Relaxed structures from a DFT study of Sn on Si's site at the Si core of the basal 90° Shockley partial in SiC (P63mc)

They can include metastable forms and reference structures, such as a clean host or a free molecule. Learned potentials proposed many of the starting structures, and made any amorphous part.

The defect in the dipole's cell (C448Si447Sn, charge +1, net moment 1 μB), relaxed in r2SCAN:
896
Lattice="19.5527 -20.1928 -1.5565 17.7566 20.1928 1.5522 0 0 12.3107" pbc="T T T"
Si 8.975 -2.385 -0.184
C 8.89 -5.502 -0.063
C 17.578 -17.966 -0.014
Si 19.371 -17.342 -0.009
C 19.454 -15.45 -0.01
Si 15.939 -14.794 -0.011
Si 21.243 -14.825 -0.011
C 15.969 -12.905 -0.011
C 21.282 -12.923 -0.012
Si 14.206 -12.271 -0.011
Si 19.512 -12.289 -0.011
Si 24.852 -12.313 -0.019
C 14.204 -10.4 -0.012
C 19.519 -10.397 -0.01
C 24.865 -10.401 -0.014
Si 12.429 -9.786 -0.014
Si 17.742 -9.766 -0.01
Si 23.082 -9.761 -0.011
Si 28.433 -9.767 -0.016
C 12.411 -7.914 -0.018
C 17.719 -7.873 -0.009
C 23.072 -7.85 -0.008
C 28.444 -7.835 -0.009
Si 8.883 -7.349 -0.035
Si 14.17 -7.281 -0.011
Si 19.487 -7.243 -0.008
Si 24.853 -7.209 -0.006
Si 30.243 -7.224 -0.012
C 14.129 -5.404 -0.008
C 19.434 -5.352 -0.005
C 24.819 -5.299 0.001
C 30.277 -5.312 -0.011
Si 10.645 -4.885 -0.019
Si 5.41 -4.81 -0.021
Si 15.873 -4.748 -0.005
Si 21.197 -4.709 -0.006
Si 32.099 -4.702 -0.006
C 10.653 -3.055 -0.008
C 5.492 -2.925 -0.018
C 15.773 -2.857 0.003
C 21.082 -2.811 -0.006
C 32.207 -2.794 -0.001
Si 13.988 -2.254 0.005
Si 3.793 -2.237 0.011
Si 19.261 -2.199 -0.002
Si 24.617 -2.121 0.041
Si 30.442 -2.13 -0.011
C 13.786 -0.366 0.029
C 19.053 -0.312 0.003
C 36.009 -0.304 -0.007
Si 26.601 -4.636 0.059
C 4.055 -0.345 0.071
Si 5.933 0.243 0.123
Si 11.991 0.229 0.072
C 26.477 -2.726 0.24
Si 27.152 0.591 0.393
Si 9.406 0.204 1.202
C 8.073 -3.026 1.363
Si 25.065 0.552 1.416
C 8.968 2.095 1.413
C 20.231 -17.98 1.533
C 22.119 -15.467 1.53
C 16.805 -15.433 1.527
Si 23.92 -14.853 1.522
Si 18.584 -14.808 1.527
C 13.325 -12.88 1.528
C 18.622 -12.913 1.527
C 23.953 -12.941 1.522
Si 16.856 -12.281 1.527
Si 22.178 -12.298 1.526
C 11.549 -10.406 1.527
C 16.859 -10.398 1.527
C 22.189 -10.397 1.528
C 27.54 -10.412 1.523
Si 9.773 -9.802 1.524
Si 15.084 -9.774 1.527
Si 20.407 -9.764 1.529
Si 25.76 -9.76 1.526
C 9.765 -7.939 1.512
C 15.062 -7.892 1.526
C 20.389 -7.864 1.531
C 25.762 -7.837 1.531
Si 11.529 -7.322 1.526
Si 16.823 -7.256 1.53
Si 22.164 -7.23 1.531
Si 27.551 -7.2 1.537
C 6.258 -5.454 1.516
C 11.509 -5.462 1.53
C 16.771 -5.371 1.533
C 22.113 -5.334 1.535
Si 8.03 -4.875 1.457
Si 13.241 -4.785 1.53
Si 18.524 -4.727 1.534
Si 23.883 -4.681 1.538
Si 29.388 -4.669 1.531
C 2.892 -2.87 1.542
C 13.167 -2.896 1.543
C 18.411 -2.833 1.538
C 29.454 -2.766 1.526
Si 6.374 -2.357 1.526
Si 11.396 -2.31 1.527
Si 16.608 -2.217 1.544
Si 21.922 -2.177 1.544
Si 33.141 -2.179 1.535
C 21.683 -0.292 1.541
C 33.361 -0.283 1.502
Si 19.886 0.33 1.547
Si 35.165 0.337 1.525
Si 29.926 0.392 1.518
C 19.721 2.222 1.546
Si 5.182 2.796 1.545
Si 10.752 2.756 1.516
Si 16.152 2.821 1.548
Si 21.461 2.871 1.545
Si 31.859 2.895 1.542
C 5.248 4.696 1.536
C 10.688 4.658 1.531
C 16.068 4.712 1.544
C 21.394 4.753 1.548
C 31.919 4.78 1.542
Si 7.056 5.305 1.509
Si 12.469 5.313 1.54
Si 17.836 5.356 1.545
Si 28.424 5.469 1.547
C 7.077 7.227 1.527
C 12.444 7.224 1.541
C 17.799 7.25 1.544
C 23.117 7.29 1.549
C 28.425 7.329 1.543
Si 10.655 7.85 1.538
Si 16.013 7.868 1.544
Si 21.339 7.893 1.546
Si 26.65 7.925 1.548
C 10.659 9.769 1.542
C 16.008 9.763 1.544
C 21.328 9.768 1.543
C 26.643 9.782 1.539
Si 14.231 10.398 1.544
Si 19.557 10.398 1.544
Si 24.867 10.389 1.541
C 14.254 12.305 1.547
C 19.573 12.288 1.545
C 24.866 12.254 1.535
Si 16.044 12.927 1.547
Si 21.348 12.901 1.542
C 16.101 14.822 1.549
C 21.391 14.782 1.543
Si 17.897 15.449 1.55
C 27.561 -5.283 1.553
C 23.749 -2.784 1.553
Si 27.647 -2.104 1.64
C 11.156 -0.421 1.593
C 1.344 -0.317 1.551
C 16.393 -0.331 1.562
Si 3.153 0.303 1.568
Si 14.569 0.285 1.585
C 3.352 2.194 1.551
C 14.382 2.177 1.552
C 30.081 2.287 1.555
C 24.902 2.403 1.556
Si 26.652 3.019 1.607
C 26.659 4.866 1.577
Si 23.141 5.415 1.554
C 18.011 17.346 1.556
Si 16.265 17.992 1.553
C 28.15 -0.239 1.725
C 6.746 -0.522 1.759
C 8.278 -0.526 2.472
Si 8.809 -2.356 2.906
Si 8.883 -7.336 3.046
C 8.879 -5.477 3.02
Si 10.618 -4.829 3.05
C 30.813 -0.252 3.013
C 24.404 -0.236 3.006
Si 7.942 2.718 2.972
C 7.954 4.64 3.026
C 17.572 -17.965 3.066
Si 19.367 -17.341 3.069
C 19.451 -15.449 3.067
Si 15.95 -14.78 3.066
Si 21.241 -14.824 3.067
C 15.976 -12.897 3.067
C 21.281 -12.922 3.065
Si 14.209 -12.274 3.068
Si 19.51 -12.289 3.067
Si 24.854 -12.316 3.059
C 14.206 -10.403 3.067
C 19.519 -10.397 3.068
C 24.866 -10.403 3.064
Si 12.432 -9.791 3.064
Si 17.741 -9.767 3.068
Si 23.084 -9.76 3.067
Si 28.434 -9.769 3.065
C 12.418 -7.924 3.06
C 17.718 -7.875 3.069
C 23.075 -7.847 3.069
C 28.445 -7.841 3.075
Si 14.172 -7.282 3.064
Si 19.486 -7.244 3.07
Si 24.858 -7.206 3.069
Si 30.238 -7.216 3.076
C 14.132 -5.406 3.065
C 19.431 -5.353 3.074
C 24.83 -5.291 3.071
C 30.267 -5.295 3.083
Si 5.411 -4.816 3.065
Si 15.872 -4.746 3.072
Si 21.193 -4.711 3.074
Si 32.094 -4.704 3.074
Si 26.622 -4.632 3.079
C 5.499 -2.939 3.073
C 10.576 -2.935 3.057
C 15.769 -2.853 3.08
C 21.071 -2.816 3.081
C 32.186 -2.805 3.077
C 26.569 -2.695 3.101
Si 3.788 -2.247 3.081
Si 13.978 -2.247 3.087
Si 19.256 -2.201 3.081
Si 24.675 -2.125 3.05
Si 30.416 -2.12 3.067
C 13.699 -0.366 3.142
C 3.973 -0.349 3.11
C 19.05 -0.315 3.082
C 36.001 -0.303 3.076
Si 5.767 0.241 3.146
Si 0.506 0.321 3.094
Si 17.245 0.312 3.092
Si 22.549 0.364 3.053
Si 32.564 0.361 3.052
C 6.068 2.131 3.068
C 11.662 2.119 3.087
C 17.07 2.204 3.086
C 22.351 2.25 3.086
C 32.708 2.254 3.076
C 27.524 2.385 3.144
Si 2.488 2.83 3.093
Si 13.452 2.781 3.091
Si 18.822 2.845 3.083
Si 24.061 2.944 3.101
Si 34.486 2.871 3.076
Si 29.277 3.006 3.087
C 13.377 4.68 3.081
C 18.74 4.731 3.084
C 24.027 4.811 3.104
C 29.298 4.855 3.081
Si 9.758 5.276 3.065
Si 15.156 5.334 3.084
Si 20.497 5.378 3.085
Si 31.071 5.441 3.08
Si 25.777 5.462 3.108
C 9.758 7.205 3.075
C 15.123 7.237 3.083
C 20.463 7.264 3.084
C 25.767 7.322 3.092
Si 7.978 7.859 3.07
Si 13.334 7.856 3.082
Si 18.682 7.88 3.083
Si 23.991 7.913 3.088
Si 29.311 7.926 3.082
C 13.334 9.763 3.084
C 18.673 9.765 3.083
C 23.982 9.776 3.081
Si 11.556 10.41 3.083
Si 16.899 10.398 3.083
Si 22.21 10.395 3.082
C 11.574 12.332 3.089
C 16.921 12.296 3.085
C 22.217 12.273 3.081
Si 13.372 12.943 3.086
Si 18.702 12.918 3.085
Si 23.991 12.872 3.074
C 13.421 14.844 3.09
C 18.757 14.808 3.087
Si 20.542 15.428 3.085
Si 15.232 15.463 3.09
C 15.344 17.362 3.094
Si 18.916 17.979 3.095
Si 11.82 0.22 3.188
Si 27.872 0.575 3.423
Si 8.34 0.214 4.294
C 8.059 -3.005 4.497
Si 29.975 0.544 4.471
C 8.796 2.081 4.503
C 20.229 -17.979 4.607
Si 22.038 -17.36 4.611
C 22.118 -15.465 4.604
C 16.802 -15.435 4.606
Si 23.919 -14.851 4.597
Si 18.584 -14.81 4.607
C 13.322 -12.886 4.607
C 18.621 -12.914 4.606
C 23.952 -12.94 4.597
Si 16.856 -12.28 4.607
Si 22.177 -12.298 4.603
C 11.549 -10.407 4.603
C 16.858 -10.398 4.607
C 22.19 -10.396 4.605
C 27.539 -10.415 4.6
Si 9.773 -9.802 4.599
Si 15.084 -9.773 4.605
Si 20.408 -9.763 4.606
Si 25.76 -9.76 4.603
C 9.766 -7.941 4.584
C 15.061 -7.89 4.605
C 20.391 -7.861 4.608
C 25.761 -7.835 4.608
Si 11.528 -7.319 4.59
Si 16.822 -7.256 4.607
Si 22.168 -7.227 4.609
Si 27.547 -7.192 4.612
C 6.258 -5.46 4.598
C 11.507 -5.456 4.583
C 16.769 -5.372 4.611
C 22.123 -5.326 4.611
C 27.538 -5.256 4.623
Si 8.022 -4.865 4.557
Si 13.247 -4.797 4.604
Si 18.521 -4.728 4.612
Si 23.9 -4.674 4.609
Si 29.342 -4.617 4.607
C 2.896 -2.865 4.622
C 13.182 -2.917 4.614
C 18.405 -2.835 4.617
C 23.805 -2.765 4.605
C 29.338 -2.635 4.602
Si 11.415 -2.363 4.627
Si 6.378 -2.298 4.609
Si 16.606 -2.218 4.62
Si 21.945 -2.179 4.609
Si 33.131 -2.178 4.608
C 1.361 -0.317 4.641
C 16.404 -0.332 4.627
C 21.713 -0.293 4.595
C 33.356 -0.284 4.607
Si 14.593 0.287 4.642
Si 19.893 0.331 4.612
Si 35.161 0.337 4.617
Si 25.119 0.399 4.586
C 3.367 2.188 4.635
C 14.398 2.18 4.625
C 19.722 2.221 4.622
C 24.958 2.291 4.63
C 30.138 2.393 4.618
Si 10.683 2.683 4.599
Si 5.202 2.781 4.628
Si 16.159 2.825 4.623
Si 21.459 2.87 4.62
Si 31.894 2.94 4.615
C 10.655 4.617 4.611
C 5.255 4.686 4.616
C 16.072 4.713 4.621
C 21.393 4.753 4.625
C 26.66 4.843 4.647
C 31.939 4.81 4.618
Si 7.063 5.292 4.588
Si 12.452 5.293 4.617
Si 17.838 5.358 4.622
Si 23.137 5.423 4.63
Si 28.425 5.457 4.628
C 7.08 7.219 4.604
C 12.436 7.212 4.619
C 17.8 7.251 4.622
C 23.114 7.294 4.627
C 28.425 7.321 4.623
Si 10.653 7.849 4.615
Si 16.014 7.869 4.621
Si 21.337 7.895 4.624
Si 26.651 7.924 4.626
C 10.659 9.767 4.62
C 16.009 9.763 4.622
C 21.328 9.769 4.621
C 26.644 9.78 4.617
Si 14.232 10.4 4.622
Si 19.557 10.398 4.622
Si 24.868 10.391 4.618
C 14.255 12.307 4.624
C 19.573 12.287 4.622
C 24.867 12.259 4.612
Si 16.044 12.927 4.624
Si 21.347 12.9 4.621
C 16.101 14.822 4.627
C 21.391 14.78 4.622
Si 17.897 15.45 4.627
C 18.011 17.349 4.635
Si 16.263 17.993 4.632
Si 27.385 -2.079 4.662
C 6.594 -0.402 4.688
Si 3.182 0.298 4.667
Si 26.664 2.991 4.662
C 11.025 -0.534 4.837
C 26.888 -0.234 4.769
C 9.483 -0.554 5.514
Si 8.975 -2.385 5.971
C 17.576 -17.965 6.141
Si 19.371 -17.342 6.146
C 19.453 -15.45 6.145
Si 15.94 -14.793 6.144
Si 21.243 -14.825 6.144
C 15.969 -12.905 6.144
C 21.282 -12.923 6.143
Si 14.206 -12.271 6.144
Si 19.511 -12.289 6.144
Si 24.852 -12.314 6.136
C 14.204 -10.4 6.143
C 19.519 -10.397 6.145
C 24.864 -10.402 6.142
Si 12.429 -9.786 6.142
Si 17.741 -9.766 6.145
Si 23.083 -9.76 6.144
Si 28.435 -9.77 6.139
C 12.411 -7.914 6.137
C 17.719 -7.874 6.146
C 23.075 -7.848 6.147
C 28.445 -7.842 6.144
Si 8.883 -7.349 6.121
Si 14.17 -7.281 6.144
Si 19.487 -7.243 6.147
Si 24.857 -7.207 6.148
Si 30.238 -7.215 6.138
C 8.89 -5.502 6.093
C 14.129 -5.405 6.148
C 19.433 -5.353 6.149
C 30.263 -5.292 6.134
Si 10.644 -4.885 6.137
Si 5.411 -4.81 6.135
Si 21.195 -4.711 6.148
Si 32.086 -4.695 6.142
C 10.653 -3.055 6.147
C 5.493 -2.925 6.137
C 21.076 -2.813 6.145
C 32.164 -2.785 6.138
Si 30.376 -2.115 6.124
C 24.287 -0.259 6.121
C 36.011 -0.304 6.149
C 30.626 -0.217 6.081
Si 22.497 0.363 6.145
Si 32.499 0.373 6.125
C 11.689 2.12 6.143
Si 7.953 2.721 6.091
Si 24.068 2.941 6.15
C 7.957 4.643 6.126
Si 9.759 5.279 6.145
Si 7.977 7.857 6.147
C 24.828 -5.29 6.153
Si 15.872 -4.748 6.151
Si 26.62 -4.637 6.176
C 15.772 -2.857 6.159
C 26.564 -2.699 6.21
Si 13.986 -2.254 6.16
Si 3.794 -2.237 6.166
Si 19.258 -2.2 6.152
Si 24.65 -2.138 6.167
C 13.784 -0.366 6.184
C 4.056 -0.345 6.227
C 19.055 -0.313 6.156
Si 11.99 0.229 6.227
Si 0.502 0.323 6.167
Si 17.238 0.311 6.168
C 6.099 2.14 6.184
C 17.068 2.203 6.165
C 22.352 2.251 6.159
C 32.694 2.257 6.154
C 27.512 2.366 6.215
Si 13.464 2.793 6.154
Si 18.822 2.843 6.162
Si 34.482 2.869 6.157
Si 29.277 2.963 6.169
C 13.382 4.686 6.157
C 18.74 4.729 6.162
C 24.03 4.804 6.163
C 29.291 4.826 6.167
Si 15.159 5.337 6.158
Si 20.497 5.377 6.163
Si 31.065 5.431 6.158
Si 25.781 5.455 6.178
C 9.759 7.207 6.152
C 15.124 7.238 6.159
C 20.462 7.264 6.162
C 25.768 7.317 6.167
Si 13.334 7.856 6.156
Si 18.682 7.879 6.161
Si 23.992 7.911 6.164
Si 29.311 7.926 6.159
C 13.335 9.761 6.158
C 18.673 9.765 6.161
C 23.984 9.775 6.158
Si 11.557 10.408 6.159
Si 16.9 10.397 6.161
Si 22.211 10.394 6.159
C 11.578 12.327 6.163
C 16.922 12.296 6.162
C 22.218 12.272 6.158
Si 13.373 12.943 6.164
Si 18.702 12.918 6.162
Si 23.992 12.869 6.153
C 13.422 14.845 6.167
C 18.758 14.808 6.164
Si 20.543 15.431 6.164
Si 15.231 15.463 6.166
C 15.338 17.363 6.169
Si 18.92 17.98 6.175
Si 5.933 0.243 6.279
Si 27.226 0.562 6.444
Si 9.406 0.204 7.358
C 8.073 -3.026 7.518
Si 8.03 -4.875 7.613
Si 25.023 0.544 7.616
C 8.967 2.095 7.569
C 20.23 -17.981 7.688
C 22.118 -15.467 7.685
C 16.804 -15.433 7.682
Si 23.92 -14.853 7.678
Si 18.584 -14.809 7.683
C 13.326 -12.878 7.684
C 18.622 -12.913 7.683
C 23.953 -12.941 7.677
Si 16.856 -12.281 7.683
Si 22.177 -12.298 7.681
C 11.549 -10.407 7.682
C 16.859 -10.398 7.683
C 22.189 -10.398 7.683
C 27.54 -10.413 7.678
Si 9.773 -9.802 7.679
Si 15.084 -9.774 7.683
Si 20.407 -9.765 7.684
Si 25.76 -9.761 7.681
C 9.765 -7.939 7.667
C 15.062 -7.892 7.682
C 20.389 -7.864 7.686
C 25.761 -7.838 7.685
Si 11.529 -7.322 7.682
Si 16.823 -7.257 7.685
Si 22.164 -7.232 7.686
Si 27.551 -7.204 7.686
C 6.258 -5.454 7.671
C 11.509 -5.462 7.685
C 16.771 -5.371 7.689
C 22.113 -5.335 7.688
C 27.559 -5.287 7.691
Si 13.241 -4.786 7.686
Si 18.524 -4.728 7.689
Si 23.884 -4.686 7.688
Si 29.385 -4.669 7.687
C 2.892 -2.87 7.697
C 13.167 -2.896 7.699
C 18.41 -2.833 7.693
C 23.754 -2.785 7.68
C 29.446 -2.758 7.689
Si 6.375 -2.357 7.682
Si 11.396 -2.31 7.682
Si 16.607 -2.217 7.699
Si 21.925 -2.182 7.685
Si 33.139 -2.179 7.672
Si 27.63 -2.121 7.709
C 11.155 -0.421 7.749
C 1.345 -0.317 7.706
C 16.392 -0.331 7.716
C 21.696 -0.293 7.687
C 33.358 -0.282 7.654
Si 3.154 0.302 7.723
Si 14.568 0.285 7.74
Si 19.888 0.33 7.697
Si 35.165 0.337 7.679
Si 29.916 0.411 7.671
C 3.353 2.194 7.707
C 14.382 2.177 7.707
C 19.725 2.221 7.699
C 30.075 2.295 7.711
C 24.924 2.379 7.713
Si 5.182 2.796 7.7
Si 10.752 2.756 7.671
Si 16.152 2.822 7.703
Si 21.464 2.873 7.699
Si 31.86 2.899 7.698
C 5.248 4.696 7.691
C 10.688 4.658 7.687
C 16.067 4.712 7.699
C 21.395 4.753 7.702
C 31.918 4.782 7.698
C 26.663 4.855 7.724
Si 7.056 5.305 7.664
Si 12.469 5.313 7.695
Si 17.836 5.356 7.7
Si 23.142 5.413 7.706
Si 28.427 5.468 7.703
C 7.077 7.227 7.683
C 12.444 7.223 7.696
C 17.798 7.25 7.699
C 23.118 7.287 7.702
C 28.425 7.328 7.698
Si 10.655 7.848 7.693
Si 16.013 7.868 7.699
Si 21.34 7.892 7.7
Si 26.65 7.924 7.703
C 10.659 9.766 7.696
C 16.008 9.763 7.699
C 21.329 9.767 7.698
C 26.644 9.781 7.694
Si 14.231 10.398 7.699
Si 19.558 10.397 7.699
Si 24.867 10.389 7.696
C 14.256 12.304 7.7
C 19.574 12.287 7.7
C 24.866 12.254 7.691
Si 16.044 12.926 7.701
Si 21.349 12.901 7.698
C 16.102 14.821 7.703
C 21.392 14.782 7.699
Si 17.898 15.449 7.704
C 18.012 17.346 7.709
Si 16.266 17.993 7.704
Si 26.672 3.01 7.758
C 6.746 -0.522 7.914
C 28.078 -0.236 7.872
C 8.278 -0.526 8.628
C 26.489 -2.747 9.079
Si 8.809 -2.356 9.062
Si 7.942 2.718 9.127
C 17.572 -17.965 9.22
Si 19.367 -17.341 9.224
C 19.45 -15.449 9.222
Si 15.949 -14.781 9.223
Si 21.241 -14.824 9.222
C 15.975 -12.898 9.223
C 21.281 -12.922 9.22
Si 14.209 -12.273 9.224
Si 19.51 -12.289 9.222
Si 24.854 -12.315 9.214
C 14.206 -10.402 9.222
C 19.519 -10.397 9.223
C 24.866 -10.402 9.22
Si 12.432 -9.791 9.22
Si 17.741 -9.767 9.223
Si 23.082 -9.763 9.222
Si 28.433 -9.766 9.221
C 12.418 -7.924 9.215
C 17.718 -7.875 9.224
C 23.072 -7.852 9.225
C 28.444 -7.834 9.229
Si 8.883 -7.336 9.201
Si 14.173 -7.282 9.219
Si 19.487 -7.244 9.225
Si 24.853 -7.213 9.224
Si 30.243 -7.224 9.224
C 8.879 -5.477 9.176
C 14.132 -5.406 9.221
C 19.432 -5.353 9.228
C 24.82 -5.306 9.225
C 30.278 -5.312 9.226
Si 5.411 -4.816 9.221
Si 10.618 -4.829 9.205
Si 15.872 -4.746 9.228
Si 21.196 -4.712 9.228
Si 26.604 -4.65 9.202
Si 32.104 -4.708 9.223
C 5.498 -2.939 9.229
C 10.575 -2.935 9.213
C 15.769 -2.853 9.235
C 21.078 -2.816 9.229
C 32.221 -2.81 9.215
Si 3.788 -2.247 9.236
Si 13.978 -2.247 9.242
Si 19.259 -2.201 9.233
Si 24.655 -2.139 9.184
Si 30.469 -2.135 9.202
C 19.047 -0.315 9.231
C 30.796 -0.256 9.158
C 36.001 -0.303 9.229
C 24.396 -0.242 9.175
Si 0.506 0.321 9.248
Si 17.244 0.311 9.243
Si 22.528 0.365 9.214
Si 32.559 0.363 9.2
C 6.068 2.131 9.223
C 11.662 2.119 9.242
C 17.07 2.204 9.239
C 22.352 2.251 9.238
C 32.704 2.254 9.231
Si 2.488 2.83 9.248
Si 13.452 2.781 9.246
Si 18.822 2.845 9.237
Si 34.485 2.871 9.231
Si 29.282 3.017 9.25
C 7.954 4.64 9.182
C 13.377 4.68 9.237
C 18.74 4.731 9.238
C 29.301 4.861 9.238
Si 9.758 5.276 9.221
Si 15.156 5.334 9.239
Si 20.497 5.378 9.24
Si 31.073 5.444 9.238
C 9.758 7.205 9.231
C 15.123 7.237 9.238
C 20.463 7.264 9.239
C 25.769 7.318 9.245
Si 7.978 7.858 9.225
Si 13.334 7.856 9.237
Si 18.682 7.88 9.238
Si 23.992 7.911 9.241
Si 29.311 7.925 9.238
C 13.334 9.763 9.238
C 18.673 9.765 9.238
C 23.983 9.774 9.235
Si 11.556 10.41 9.235
Si 16.899 10.398 9.238
Si 22.211 10.394 9.237
C 11.574 12.333 9.236
C 16.921 12.296 9.24
C 22.218 12.273 9.236
Si 13.372 12.943 9.237
Si 18.702 12.918 9.239
Si 23.991 12.872 9.229
C 13.42 14.845 9.235
C 18.757 14.808 9.242
Si 20.542 15.428 9.24
Si 15.231 15.463 9.239
C 15.343 17.363 9.237
Si 18.917 17.979 9.249
C 13.699 -0.366 9.297
C 3.973 -0.349 9.266
Si 5.767 0.24 9.302
Si 11.82 0.22 9.344
C 27.529 2.412 9.299
Si 24.062 2.946 9.267
C 24.029 4.809 9.252
Si 25.78 5.456 9.262
Si 27.855 0.619 9.61
Si 8.34 0.214 10.449
Si 29.97 0.533 10.631
C 9.766 -7.941 10.74
Si 11.528 -7.319 10.745
C 11.507 -5.456 10.738
Si 8.021 -4.866 10.712
C 8.059 -3.005 10.652
C 21.689 -0.293 10.745
C 8.796 2.081 10.659
Si 7.063 5.292 10.744
C 20.229 -17.979 10.762
Si 22.038 -17.36 10.766
C 22.118 -15.465 10.759
C 16.803 -15.435 10.761
Si 23.919 -14.851 10.752
Si 18.584 -14.81 10.763
C 13.322 -12.886 10.762
C 18.621 -12.914 10.762
C 23.952 -12.94 10.753
Si 16.856 -12.281 10.763
Si 22.177 -12.298 10.758
C 11.55 -10.406 10.759
C 16.859 -10.398 10.763
C 22.189 -10.398 10.761
C 27.539 -10.414 10.755
Si 9.773 -9.803 10.754
Si 15.084 -9.772 10.761
Si 20.408 -9.764 10.762
Si 25.761 -9.758 10.759
C 15.061 -7.89 10.76
C 20.39 -7.862 10.764
C 25.762 -7.831 10.764
Si 16.822 -7.256 10.763
Si 22.167 -7.228 10.764
Si 27.546 -7.178 10.769
C 6.258 -5.46 10.753
C 16.77 -5.371 10.766
C 22.122 -5.328 10.766
C 27.539 -5.222 10.78
Si 13.248 -4.797 10.76
Si 18.523 -4.727 10.768
Si 23.9 -4.679 10.766
Si 29.389 -4.653 10.763
C 2.894 -2.865 10.777
C 13.182 -2.917 10.77
C 18.41 -2.834 10.771
C 23.812 -2.77 10.761
C 29.558 -2.724 10.753
Si 11.415 -2.363 10.782
Si 6.378 -2.298 10.765
Si 16.609 -2.217 10.774
Si 21.945 -2.176 10.764
Si 33.146 -2.181 10.762
Sn 27.481 -2.078 10.821
C 6.594 -0.402 10.844
C 1.36 -0.317 10.796
C 16.406 -0.331 10.781
C 33.354 -0.285 10.755
Si 3.181 0.298 10.822
Si 14.594 0.287 10.797
Si 19.884 0.329 10.763
Si 35.16 0.337 10.769
Si 25.071 0.428 10.776
C 3.367 2.188 10.79
C 14.398 2.18 10.78
C 19.718 2.221 10.774
C 24.938 2.314 10.794
C 30.134 2.386 10.777
Si 10.683 2.683 10.755
Si 5.202 2.781 10.783
Si 16.16 2.825 10.778
Si 21.456 2.871 10.778
Si 31.89 2.937 10.774
Si 26.659 2.991 10.837
C 10.655 4.618 10.766
C 5.255 4.686 10.771
C 16.072 4.713 10.776
C 21.392 4.754 10.778
C 26.658 4.846 10.805
C 31.938 4.808 10.774
Si 12.452 5.293 10.772
Si 17.838 5.357 10.777
Si 23.136 5.425 10.784
Si 28.425 5.458 10.788
C 7.08 7.219 10.76
C 12.436 7.213 10.774
C 17.8 7.251 10.777
C 23.114 7.296 10.779
C 28.425 7.322 10.779
Si 10.652 7.85 10.77
Si 16.014 7.869 10.776
Si 21.337 7.895 10.778
Si 26.651 7.923 10.782
C 10.659 9.769 10.774
C 16.009 9.764 10.777
C 21.327 9.77 10.776
C 26.643 9.78 10.771
Si 14.231 10.4 10.776
Si 19.557 10.398 10.777
Si 24.868 10.39 10.773
C 14.254 12.308 10.777
C 19.572 12.287 10.778
C 24.867 12.258 10.768
Si 16.044 12.928 10.778
Si 21.347 12.9 10.776
C 16.1 14.823 10.779
C 21.39 14.78 10.777
Si 17.897 15.45 10.781
C 18.01 17.349 10.787
Si 16.262 17.993 10.782
C 11.025 -0.534 10.992
C 26.838 -0.058 10.966
C 9.483 -0.554 11.669
C 30.647 -0.228 12.233
Si 7.953 2.722 12.246
C 24.221 -0.256 12.277
Si 0.5 0.323 12.322
Si 17.238 0.312 12.324
Si 22.477 0.355 12.299
Si 32.503 0.37 12.279
C 6.099 2.14 12.339
C 11.689 2.12 12.298
C 17.067 2.204 12.32
C 22.339 2.25 12.313
C 32.697 2.254 12.31
Si 13.465 2.793 12.31
Si 18.821 2.843 12.317
Si 34.482 2.868 12.313
Si 24.05 2.954 12.318
Si 29.266 2.96 12.335
C 7.957 4.644 12.281
C 13.382 4.687 12.312
C 18.74 4.729 12.317
C 24.022 4.817 12.318
C 29.294 4.828 12.324
Si 9.759 5.28 12.3
Si 15.159 5.337 12.313
Si 20.497 5.377 12.318
Si 31.064 5.431 12.315
Si 25.777 5.457 12.337
C 9.759 7.208 12.308
C 15.125 7.238 12.314
C 20.463 7.264 12.317
C 25.767 7.319 12.323
Si 7.978 7.859 12.302
Si 13.335 7.856 12.312
Si 18.682 7.879 12.316
Si 23.991 7.911 12.319
Si 29.311 7.927 12.315
C 13.336 9.761 12.314
C 18.673 9.765 12.316
C 23.983 9.775 12.313
Si 11.558 10.407 12.314
Si 16.899 10.398 12.316
Si 22.21 10.394 12.315
C 11.579 12.324 12.317
C 16.92 12.297 12.317
C 22.217 12.272 12.314
Si 13.374 12.941 12.319
Si 18.701 12.919 12.317
Si 23.991 12.869 12.308
C 13.425 14.843 12.321
C 18.756 14.809 12.319
Si 20.542 15.431 12.319
Si 15.234 15.463 12.321
C 15.347 17.362 12.323
Si 18.918 17.98 12.33
C 27.509 2.393 12.398
